Relaxed structures: P63mc ZnO(10-10) on Fm-3m CaO(100)

2 cells of ZnO(10-10) on 3 of CaO(100), with [1-210] along [011]; the film is strained by +4.9% and −2.3% in the plane and −1.9% along its normal. The learned potential PET-MAD placed the film on the substrate, for up to three pairs of terminations. DFT then relaxed up to 6 Å on each side of the interface, with the rest of the substrate held and the rest of the film rigid, and the same atoms of each slab alone.

The interface (24 Ca, 56 O and 32 Zn atoms), relaxed in r2SCAN+rVV10:
112
Lattice="3.3892 0 0 0 10.1675 0 0 0 51.84" pbc="T T F"
Ca 1.695 1.692 6.517
O 3.389 3.386 6.548
Ca 1.695 5.081 6.517
O 3.389 6.775 6.548
Ca 1.695 8.47 6.517
O 3.389 10.165 6.548
O 1.694 1.694 8.893
Ca 0.001 3.388 8.883
O 1.694 5.084 8.893
Ca 0.001 6.777 8.883
O 1.694 8.473 8.893
Ca 0.001 10.166 8.883
O 0 0 11.275
Ca 1.695 1.695 11.275
O 0 3.389 11.275
Ca 1.695 5.084 11.275
O 0 6.778 11.275
Ca 1.695 8.473 11.275
Ca 0 0 13.671
O 1.695 1.695 13.671
Ca 0 3.389 13.671
O 1.695 5.084 13.671
Ca 0 6.778 13.671
O 1.695 8.473 13.671
O 0 0 16.068
Ca 1.695 1.695 16.068
O 0 3.389 16.068
Ca 1.695 5.084 16.068
O 0 6.778 16.068
Ca 1.695 8.473 16.068
Ca 0 0 18.464
O 1.695 1.695 18.464
Ca 0 3.389 18.464
O 1.695 5.084 18.464
Ca 0 6.778 18.464
O 1.695 8.473 18.464
Ca 1.691 1.677 20.761
O 3.386 3.422 20.791
Ca 1.694 5.087 20.886
Ca 1.694 8.479 20.945
O 3.384 10.132 20.854
O 3.388 6.779 20.998
O 1.663 1.747 22.938
Ca 0.005 3.271 23.115
Ca 3.371 0.182 23.286
O 1.698 4.907 23.278
O 1.724 8.544 23.39
Ca 3.381 6.76 23.471
Zn 1.84 4.476 25.292
Zn 1.894 8.998 25.381
O 2.06 0.802 25.479
O 2.002 6.389 25.546
O 0.175 3.602 25.943
Zn 0.362 1.515 26.148
O 0.214 8.65 26.27
Zn 0.303 6.724 26.488
Zn 0.237 4.022 27.991
O 0.285 1.091 28.111
Zn 0.243 9.291 28.12
O 0.266 5.992 28.247
O 1.935 3.553 28.885
O 1.94 8.633 28.929
Zn 1.977 1.576 28.963
Zn 1.961 6.649 28.995
O 1.955 0.988 30.848
Zn 1.954 4.085 30.831
O 1.955 6.072 30.848
Zn 1.954 9.168 30.831
Zn 0.26 1.543 31.699
O 0.26 3.53 31.683
Zn 0.26 6.627 31.699
O 0.26 8.614 31.683
O 0.26 0.988 33.594
Zn 0.26 4.085 33.577
O 0.26 6.072 33.594
Zn 0.26 9.168 33.577
Zn 1.954 1.543 34.445
O 1.954 3.53 34.429
Zn 1.954 6.627 34.445
O 1.954 8.614 34.429
O 1.955 0.988 36.34
Zn 1.954 4.085 36.323
O 1.955 6.072 36.34
Zn 1.954 9.168 36.323
Zn 0.26 1.543 37.191
O 0.26 3.53 37.175
Zn 0.26 6.627 37.191
O 0.26 8.614 37.175
O 0.26 0.988 39.086
Zn 0.26 4.085 39.069
O 0.26 6.072 39.086
Zn 0.26 9.168 39.069
Zn 1.954 1.543 39.937
O 1.954 3.53 39.921
Zn 1.954 6.627 39.937
O 1.954 8.614 39.921
O 1.955 0.977 41.827
Zn 1.954 4.072 41.831
O 1.955 6.061 41.827
Zn 1.954 9.155 41.831
Zn 0.26 1.559 42.617
Zn 0.26 6.643 42.617
O 0.26 3.529 42.654
O 0.26 8.613 42.654
O 0.257 0.982 44.553
Zn 0.257 4.086 44.636
O 0.257 6.065 44.553
Zn 0.257 9.17 44.636
Zn 1.952 1.7 45.08
Zn 1.952 6.784 45.08
O 1.952 3.542 45.335
O 1.952 8.626 45.335

The strained slab of P63mc ZnO(10-10) alone (32 O and 32 Zn atoms), relaxed in r2SCAN+rVV10:
64
Lattice="3.3892 0 0 0 10.1675 0 0 0 33.6" pbc="T T F"
O 1.946 0.976 6.849
O 1.946 6.06 6.85
Zn 1.947 4.218 7.104
Zn 1.947 9.302 7.104
Zn 0.252 1.521 7.549
Zn 0.252 6.604 7.549
O 0.252 3.5 7.632
O 0.252 8.583 7.632
O 0.253 0.963 9.528
O 0.253 6.047 9.528
Zn 0.252 4.077 9.567
Zn 0.252 9.161 9.567
Zn 1.947 1.507 10.353
O 1.947 3.497 10.358
Zn 1.947 6.591 10.353
O 1.947 8.581 10.358
Zn 1.947 4.062 12.246
Zn 1.947 9.145 12.246
O 1.948 0.965 12.263
O 1.948 6.049 12.263
Zn 0.253 1.52 13.114
O 0.253 3.507 13.098
Zn 0.253 6.604 13.114
O 0.253 8.591 13.098
O 0.253 0.965 15.009
Zn 0.253 4.062 14.992
O 0.253 6.049 15.009
Zn 0.253 9.145 14.992
O 1.948 3.507 15.844
O 1.948 8.591 15.844
Zn 1.948 1.52 15.86
Zn 1.948 6.604 15.86
Zn 1.947 4.062 17.739
Zn 1.947 9.145 17.739
O 1.948 0.965 17.756
O 1.948 6.049 17.756
Zn 0.253 1.52 18.607
O 0.253 3.507 18.59
Zn 0.253 6.604 18.607
O 0.253 8.591 18.59
O 0.253 0.965 20.502
Zn 0.253 4.062 20.485
O 0.253 6.049 20.502
Zn 0.253 9.145 20.485
O 1.948 3.507 21.337
O 1.948 8.591 21.337
Zn 1.948 1.52 21.353
Zn 1.948 6.604 21.353
O 1.948 0.955 23.242
Zn 1.947 4.049 23.247
O 1.948 6.038 23.242
Zn 1.947 9.132 23.247
Zn 0.254 1.536 24.032
Zn 0.254 6.62 24.032
O 0.253 3.506 24.07
O 0.253 8.59 24.07
O 0.25 0.959 25.969
O 0.25 6.042 25.969
Zn 0.251 4.063 26.051
Zn 0.251 9.147 26.051
Zn 1.945 1.677 26.496
Zn 1.945 6.761 26.496
O 1.945 3.519 26.751
O 1.945 8.603 26.751
